Relaxed surfaces of Ga2Cu2Li4Se5S3Rb4 (C2)

Miller indices refer to the conventional cell with roughly a = 11.6 Å, b = 23.2 Å, c = 7.5 Å, beta = 112.6°. A slab's termination, or an adsorbate's site, needn't be the most stable one. Unless it was free, the lattice is the bulk crystal's, which may come from another functional.

A (12-1) slab (16 Cu, 16 Ga, 32 Li, 32 Rb, 24 S and 40 Se atoms), relaxed in r2SCAN with the first 80 atoms held:
160
Lattice="11.1564 0 0 4.0888 27.3901 0 0 0 26.7832" pbc="T T F"
Cu 6.6 9.226 11.023
Cu 4.365 12.731 11.022
Li 10.965 19.637 11.035
Cu 11.156 2.533 11.119
Li 8.836 5.875 11.144
Li 13.201 16.174 11.086
Li 8.645 23.062 11.111
Cu 6.324 26.38 11.097
Se 4.325 0.303 11.649
S 1.879 3.872 11.717
Se 10.937 7.152 11.699
Se 8.557 10.706 11.655
Se 6.411 14.021 11.683
Se 4 17.62 11.712
S 12.969 20.83 11.74
Rb 7.848 0.269 11.848
Rb 12.179 10.541 11.842
Rb 9.909 13.97 11.839
Rb 5.328 20.854 11.814
Rb 14.223 24.199 11.819
S 10.544 24.438 11.776
Rb 5.578 3.756 11.881
S 6.832 7.033 11.902
Rb 3.317 7.111 11.892
Rb 7.623 17.415 11.858
Se 8.864 20.7 11.936
Se 0.189 0.152 11.963
Se 2.275 13.806 11.956
S 9.278 3.66 12.057
Se 4.644 10.446 12.073
Se 11.245 17.374 12.107
S 6.746 24.266 12.052
Li 2.238 1.563 12.553
Ga 11.156 4.902 12.594
Ga 6.6 11.785 12.616
Li 10.991 22.109 12.606
Ga 8.645 25.463 12.606
Li 8.81 8.375 12.668
Li 4.363 15.174 12.688
Ga 13.201 18.707 12.663
Li 2.32 4.029 14.108
Cu 13.201 21.008 14.096
Cu 10.965 24.513 14.095
Li 4.556 0.566 14.158
Li 11.156 7.454 14.183
Cu 8.836 10.772 14.169
Cu 6.6 14.315 14.192
Li 4.28 17.657 14.216
Se 10.926 12.084 14.722
Se 4.001 22.488 14.728
Se 6.512 2.012 14.784
S 4.324 5.221 14.812
S 1.899 8.83 14.848
S 8.479 15.654 14.79
Se 6.381 18.934 14.772
Se 13.011 25.803 14.755
Rb 10.134 1.807 14.931
Rb 7.84 5.246 14.887
Rb 5.578 8.591 14.892
Rb 3.292 12.051 14.92
Rb 7.623 22.323 14.914
Rb 5.353 25.752 14.911
Se 11.376 5.092 15.009
Se 6.79 11.934 15.035
Rb 12.179 15.538 14.953
S 13.432 18.815 14.975
Rb 9.917 18.893 14.964
Se 8.876 25.588 15.029
S 9.257 8.658 15.125
S 4.722 15.442 15.13
Se 11.245 22.228 15.145
Se 2.6 1.766 15.18
Li 8.838 13.344 15.626
Ga 4.556 3.099 15.735
Li 2.347 6.501 15.679
Ga 11.156 9.855 15.679
Ga 6.6 16.684 15.667
Li 4.254 20.157 15.741
Ga 13.201 23.567 15.689
Li 10.963 26.955 15.761
Li 6.648 4.277 8.097
Li 2.065 11.212 8.135
Li 4.252 7.899 8.153
Li 6.227 21.55 8.151
Se 10.981 2.283 8.643
Se 8.58 5.842 8.619
Cu 10.779 14.618 8.607
Se 12.994 15.922 8.556
Cu 8.607 18.074 8.611
Se 8.446 22.793 8.587
Se 6.025 26.284 8.611
Cu 8.916 0.955 8.653
S 6.361 9.061 8.713
Rb 9.886 9.064 8.739
Rb 7.545 12.468 8.73
S 4.003 12.66 8.724
Rb 5.356 15.914 8.686
S 10.541 19.485 8.688
Rb 12.024 22.671 8.698
Cu 4.065 24.723 8.658
Rb 9.691 26.178 8.731
Rb 3.297 2.154 8.845
Rb 1.036 5.67 8.809
Rb 3.03 19.384 8.816
Se 2.208 8.933 8.946
Se 8.77 15.751 8.875
Se 13.204 25.976 8.926
Se 6.835 2.003 8.988
Se 4.679 5.571 8.98
S 11.365 12.479 8.98
S 6.746 19.334 8.975
S 4.313 22.567 9.068
Li 10.876 17.143 9.373
Ga 8.655 20.559 9.448
Ga 6.623 6.916 9.512
Li 4.311 10.29 9.5
Ga 2.093 13.704 9.461
Ga 15.218 27.37 9.462
Li 8.871 3.423 9.584
Li 6.308 23.9 9.594
Cu 4.451 5.41 17.14
Cu 2.27 8.838 17.141
Cu 3.864 22.433 17.137
Cu 12.793 25.639 17.146
Li 8.825 15.822 17.186
Li 6.768 2.04 17.326
Li 11.141 12.289 17.257
Li 6.531 19.192 17.27
Rb 10.187 6.734 17.816
Rb 7.928 10.183 17.801
Rb 5.637 13.648 17.826
Rb 3.336 17.094 17.801
Rb 12.229 20.368 17.823
Rb 9.869 23.815 17.916
Rb 7.719 27.354 17.936
S 4.732 3.191 18.035
Rb 1.318 3.303 17.96
Se 6.551 6.854 18.058
Se 11.346 9.917 18.117
Se 4.339 10.213 18.111
Se 6.74 16.847 18.108
S 10.877 17.051 18.123
S 0.015 0.076 18.244
Se 13.155 13.814 18.249
S 4.627 20.505 18.192
S 8.388 20.623 18.161
S 11.406 27.154 18.21
Se 8.892 3.271 18.286
Se 2.568 6.601 18.343
Se 9.203 13.555 18.31
Se 13.298 23.617 18.312
Se 6.409 24.015 18.308
Ga 9.191 0.954 18.417
Ga 4.496 7.904 18.35
Ga 6.48 21.722 18.415
Ga 11.105 14.883 18.484
Li 8.745 18.232 18.747
Li 4.124 25.094 18.694
Li 6.6 4.426 18.759
Li 2.155 11.246 18.8

A (12-1) slab (16 Cu, 16 Ga, 32 Li, 32 Rb, 24 S and 40 Se atoms), relaxed in r2SCAN with the first 51 atoms held:
160
Lattice="11.1564 0 0 4.0888 27.3901 0 0 0 28.9972" pbc="T T F"
Li 2.32 4.029 13.249
Cu 13.201 21.008 13.237
Cu 10.965 24.513 13.237
Li 4.556 0.566 13.3
Li 11.156 7.454 13.325
Cu 8.836 10.772 13.311
Cu 6.6 14.315 13.333
Li 4.28 17.657 13.358
Se 6.512 2.012 13.926
Se 10.926 12.084 13.863
S 8.479 15.654 13.931
Se 6.381 18.934 13.913
Se 4.001 22.488 13.869
Se 13.011 25.803 13.897
S 4.324 5.221 13.954
Rb 7.84 5.246 14.028
Rb 5.578 8.591 14.033
S 1.899 8.83 13.99
Rb 10.134 1.807 14.072
Rb 3.292 12.051 14.062
Rb 12.179 15.538 14.095
S 13.432 18.815 14.117
Rb 9.917 18.893 14.106
Rb 7.623 22.323 14.056
Rb 5.353 25.752 14.053
Se 11.376 5.092 14.151
Se 6.79 11.934 14.177
Se 8.876 25.588 14.17
Se 2.6 1.766 14.321
S 9.257 8.658 14.266
S 4.722 15.442 14.271
Se 11.245 22.228 14.287
Li 2.347 6.501 14.82
Ga 11.156 9.855 14.82
Li 8.838 13.344 14.767
Ga 6.6 16.684 14.809
Ga 13.201 23.567 14.83
Ga 4.556 3.099 14.877
Li 4.254 20.157 14.882
Li 10.963 26.955 14.902
Cu 4.556 5.4 16.31
Cu 2.32 8.905 16.309
Li 8.921 15.811 16.322
Li 6.792 2.049 16.43
Li 11.156 12.348 16.372
Li 6.6 19.236 16.397
Cu 4.28 22.554 16.383
Cu 13.201 26.097 16.406
Se 6.512 6.88 16.942
Se 6.37 23.866 16.936
Se 4.367 10.195 16.969
Rb 13.257 18.453 8.297
Rb 10.926 22.501 8.442
Li 8.736 5.936 10.364
Se 8.819 20.793 10.55
Li 8.503 23.133 10.542
Li 13.318 15.97 10.617
Li 10.849 19.676 10.62
Se 4.352 0.319 10.727
Cu 11.146 2.521 10.786
Se 10.939 7.156 10.779
Cu 6.581 9.087 10.826
Se 8.519 10.656 10.786
Cu 4.454 12.699 10.799
Se 6.456 14.082 10.816
Se 4.028 17.686 10.785
S 12.925 20.88 10.769
Cu 6.263 26.501 10.792
S 1.903 3.879 10.891
S 10.535 24.437 10.91
Se 0.128 0.178 10.98
Rb 7.913 0.52 11.028
Rb 5.527 3.879 11.087
Rb 3.352 7.1 11.078
Se 4.577 10.357 11.074
Rb 12.188 10.483 11.069
Se 2.336 13.721 11.125
Rb 7.618 17.305 11.132
Se 11.36 17.396 11.053
Rb 14.327 24.411 11.104
S 9.247 3.704 11.167
S 6.814 6.937 11.234
Rb 9.867 13.772 11.168
Rb 5.413 20.884 11.161
S 6.718 24.316 11.256
Li 2.227 1.594 11.642
Ga 11.159 4.953 11.69
Ga 6.59 11.731 11.725
Ga 8.632 25.561 11.735
Li 8.804 8.283 11.845
Ga 13.261 18.748 11.811
Li 10.882 22.153 11.782
Li 4.396 15.061 11.88
S 10.983 0.016 17.035
Se 8.887 3.279 17.024
Rb 10.134 6.807 17.039
Se 13.123 13.799 17.046
S 10.917 17.065 16.984
S 8.525 20.638 17.021
Rb 1.245 3.361 17.077
Rb 12.258 20.295 17.101
Rb 9.897 23.806 17.132
Rb 7.658 27.345 17.073
S 4.787 3.183 17.211
Se 11.401 9.976 17.232
Se 6.813 16.915 17.206
Se 13.388 23.696 17.249
Rb 7.937 10.262 17.341
Rb 5.726 13.635 17.313
Se 9.178 13.551 17.294
Rb 3.275 16.907 17.305
S 4.692 20.437 17.291
S 11.285 27.175 17.341
Se 2.584 6.602 17.362
Li 8.944 18.271 17.836
Li 4.297 25.113 17.817
Ga 9.081 1.041 17.891
Li 6.745 4.556 17.911
Ga 4.527 7.976 17.929
Ga 6.602 21.603 17.863
Li 2.291 11.37 17.987
Ga 11.096 14.789 17.972
Cu 10.741 16.983 19.27
Cu 8.983 20.593 19.306
Li 0.174 0.171 19.423
Cu 6.694 6.944 19.414
Cu 4.506 10.369 19.415
Li 8.992 3.495 19.523
Li 6.605 24.006 19.494
Li 13.176 13.738 19.666
Rb 5.815 1.506 20.081
Rb 3.583 4.853 20.082
Rb 3.466 21.908 20.119
Rb 12.223 25.369 20.119
Rb 12.305 8.589 20.245
S 6.344 11.685 20.233
S 11.254 15.013 20.229
Se 11.036 22.018 20.216
Se 9.227 1.146 20.318
S 2.228 1.383 20.278
S 10.869 4.91 20.315
Se 6.839 21.617 20.263
S 7.073 4.745 20.383
Se 4.635 7.998 20.362
Se 8.775 8.237 20.369
S 2.65 11.528 20.447
Se 4.217 15.065 20.429
Rb 5.94 18.058 20.387
Se 13.414 18.762 20.393
Se 8.608 25.541 20.384
Se 9.346 18.485 20.533
Se 4.658 25.278 20.492
Ga 8.938 5.963 20.57
Ga 4.484 12.764 20.61
Ga 11.32 19.699 20.562
Ga 6.563 26.615 20.626
Li 11.243 2.586 20.928
Li 13.134 16.256 20.891
Li 8.828 22.944 20.947
Li 6.581 9.442 20.962

A (241) slab (16 Cu, 16 Ga, 32 Li, 32 Rb, 24 S and 40 Se atoms), relaxed in r2SCAN with the first 80 atoms held:
160
Lattice="13.8499 0 0 3.2813 22.0469 0 0 0 26.7608" pbc="T T F"
Li 13.742 9.002 11.025
Ga 10.579 11.754 11.046
Ga 9.047 0.715 11.114
Li 5.93 3.568 11.09
Ga 2.869 6.238 11.067
Li 7.567 14.417 11.054
Ga 4.493 17.263 11.057
Li 15.298 19.998 11.152
S 10.538 2.423 11.636
Se 4.474 7.987 11.59
Se 12.191 13.485 11.614
Se 6.067 19.042 11.601
Se 16.935 21.873 11.725
Rb 3.266 0.548 11.823
Rb 14.019 3.307 11.807
S 7.538 5.312 11.821
Rb 11.017 6.007 11.836
Rb 7.977 8.809 11.846
S 15.326 10.776 11.838
Rb 4.895 11.566 11.839
Rb 15.696 14.325 11.83
Se 9.259 16.338 11.773
Rb 12.666 17.126 11.846
S 8.509 12.294 11.929
Rb 9.654 19.828 11.869
Se 6.858 1.257 12.022
Se 3.622 4.137 12.032
Se 14.527 6.767 11.979
Se 11.381 9.665 11.997
Se 5.247 15.138 11.981
S 16.296 17.84 11.966
S 13.044 20.725 11.982
Cu 11.322 0.376 12.548
Cu 2.255 8.664 12.541
Li 8.412 3.164 12.567
Cu 5.371 5.865 12.644
Li 13.103 11.379 12.636
Li 6.958 16.897 12.611
Cu 3.832 19.63 12.628
Li 9.979 14.092 12.661
Ga 0.003 0 14.142
Li 10.876 2.765 14.1
Ga 7.713 5.516 14.12
Li 4.701 8.179 14.128
Ga 15.477 11.025 14.132
Li 12.432 13.76 14.227
Ga 9.462 16.524 14.189
Li 6.345 19.377 14.165
Se 1.608 1.749 14.664
Se 9.325 7.247 14.689
Se 3.201 12.805 14.676
S 10.953 18.232 14.711
Se 6.393 10.1 14.848
Se 14.069 15.635 14.799
Rb 5.111 2.572 14.921
S 12.46 4.538 14.913
Rb 2.029 5.328 14.914
Rb 12.83 8.087 14.904
Rb 9.8 10.889 14.921
Rb 6.788 13.59 14.944
Rb 3.681 16.357 14.898
Rb 14.435 19.116 14.882
S 7.953 21.121 14.896
Rb 11.432 21.816 14.911
S 5.642 6.056 15.004
S 13.43 11.602 15.041
Se 11.661 0.529 15.054
Se 8.515 3.427 15.072
Se 2.381 8.9 15.055
S 10.178 14.488 15.057
Se 7.273 17.066 15.096
Se 4.038 19.946 15.107
Cu 13.239 2.426 15.615
Cu 11.738 16.185 15.622
Li 8.828 18.973 15.642
Li 10.237 5.141 15.71
Li 7.113 7.854 15.736
Li 4.092 10.659 15.685
Cu 14.816 13.392 15.702
Cu 5.786 21.674 15.719
Li 8.955 9.941 8.01
Li 2.913 15.403 7.976
Li 10.575 20.814 7.973
Li 1.073 4.351 8.128
Ga 4.044 1.591 8.328
Ga 13.479 18.025 8.272
Se 5.641 3.292 8.425
Ga 12.001 6.889 8.372
Ga 5.803 12.551 8.397
Se 7.389 14.263 8.38
Se 9.748 7.5 8.539
S 13.431 8.598 8.521
Se 14.255 15.849 8.515
Se 15.066 19.72 8.475
Se 8.083 21.439 8.534
S 12.578 4.795 8.56
Se 2.784 6.096 8.574
Se 3.536 13.041 8.577
S 11.371 18.565 8.612
Se 8.891 0.582 8.678
S 1.939 2.121 8.678
Se 6.554 10.366 8.674
S 10.448 11.609 8.746
S 4.413 17.046 8.765
Rb 12.218 1.283 8.931
Rb 9.192 3.996 8.933
Rb 3.031 9.536 8.917
Rb 13.799 12.14 8.913
Rb 10.797 15.006 8.868
Rb 7.708 17.737 8.892
Rb 4.643 20.521 8.877
Rb 6.156 6.68 8.955
Li 6.603 1.135 9.498
Li 11.28 9.43 9.462
Cu 5.242 14.936 9.525
Li 16.029 17.621 9.542
Cu 3.451 3.886 9.608
Cu 14.592 6.918 9.577
Cu 8.252 12.172 9.605
Li 12.868 20.414 9.59
Li 1.892 2.009 17.231
Li 11.27 18.608 17.158
Ga 12.603 4.766 17.272
Ga 6.54 10.291 17.333
Li 3.546 13.1 17.251
Ga 14.284 15.826 17.301
Ga 8.147 21.292 17.274
Li 9.537 7.536 17.378
S 5.135 14.883 17.719
S 12.906 20.333 17.687
Se 6.492 0.961 17.828
Se 3.543 3.907 17.798
Se 14.21 6.527 17.814
Se 11.235 9.427 17.836
S 8.034 12.008 17.794
Se 15.926 17.608 17.848
Rb 11.576 12.852 17.946
Rb 9.998 1.821 17.967
Rb 6.926 4.662 17.983
Rb 3.959 7.343 18.048
Rb 14.592 10.122 18.006
Rb 8.53 15.606 17.961
Rb 16.216 21.112 18.015
S 6.057 21.863 18.029
Se 13.363 2.631 18.127
S 10.527 5.338 18.073
Cu 11.92 7.204 18.135
S 7.304 8.252 18.091
Cu 8.972 9.952 18.128
Cu 3.034 15.438 18.113
Se 12.058 16.343 18.105
Rb 5.537 18.32 18.072
Cu 13.643 18.282 18.085
Se 4.369 10.831 18.208
Se 15.044 13.703 18.157
Se 8.936 19.198 18.163
Li 4.242 1.727 18.621
Li 5.909 12.852 18.615
Li 10.828 20.86 18.62
Li 1.331 4.378 18.665

A (11-1) slab (8 Cu, 8 Ga, 16 Li, 16 Rb, 12 S and 20 Se atoms), relaxed in r2SCAN with the first 32 atoms held:
80
Lattice="11.1564 0 0 -4.556 12.176 0 0 0 29.6969" pbc="T T F"
Ga 0 5.514 12.254
Cu -2.32 11.591 12.297
Se 4.325 0.824 12.5
Rb 7.848 0.842 12.701
Se 0.189 0.758 12.842
Li 2.238 2.272 13.057
Li 0 8.384 13.148
S 1.899 9.883 13.444
Rb 5.578 9.663 13.546
S -1.899 9.786 13.755
Li 2.32 5.051 13.939
Ga 0 11.085 13.989
S 4.324 6.382 14.32
Rb 7.84 6.425 14.385
Se 0.219 6.306 14.543
Li 2.347 7.839 14.835
Li 4.556 1.713 14.862
Se 6.512 3.269 15.102
Rb -1.022 3.108 15.296
Se 2.6 3.131 15.547
Ga 4.556 4.561 15.748
Cu 2.32 10.541 15.669
Se 4.367 11.956 15.982
Rb -3.292 11.945 16.146
Se 0.231 11.817 16.302
Cu 4.556 7.149 16.554
Li 6.874 1.149 16.665
Se 6.512 8.741 16.792
Rb -1.022 8.628 17.015
Se 2.6 8.595 17.262
Li 6.792 3.937 17.516
Ga 4.556 10.027 17.45
Li 6.505 3.726 7.942
Se 8.425 5.425 8.08
Rb 0.809 5.208 8.444
Se 4.519 5.378 8.539
Se -0.231 1.976 9.033
Ga 6.537 6.331 9.067
Cu 8.87 0.699 9.392
Se 6.783 1.794 9.41
Rb 3.246 1.952 9.399
Li 8.793 3.316 9.714
Se -2.591 10.944 9.859
Rb 1.082 10.835 10.115
Cu 6.646 9.516 10.167
Se 4.578 10.666 10.273
Ga 11.126 0.032 10.5
Li -2.21 6.146 10.485
Se -0.115 7.477 10.788
S 6.872 7.439 11
Rb 3.385 7.439 11.135
Cu -0.028 2.844 11.366
Li -2.18 8.951 11.391
S 1.876 4.286 11.665
Rb 5.589 4.093 11.869
S 9.273 4.243 12.001
Se 8.919 5.239 17.821
Rb 1.281 5.349 17.947
S 4.82 5.265 17.934
Li 6.808 6.691 18.323
Cu 9.023 0.698 18.37
S -0.172 2.028 18.673
Rb 3.423 2.242 18.809
S 7.144 2.002 18.968
Cu 6.636 9.365 19.183
Ga 9.094 3.261 19.293
Rb 1.261 10.945 19.544
Se -2.316 11.018 19.699
Se 4.647 10.723 19.771
Li -4.529 12.157 19.876
Li -2.063 6.105 20.206
Rb 3.595 7.449 20.4
S -0.244 7.819 20.481
Ga -2.174 8.849 20.494
S 7.135 7.616 20.658
Li 0.516 3.11 20.809
S 2.337 4.504 21.015
Rb 5.859 4.249 21.295
Se 9.398 4.008 21.539
Li 0.386 5.632 21.591
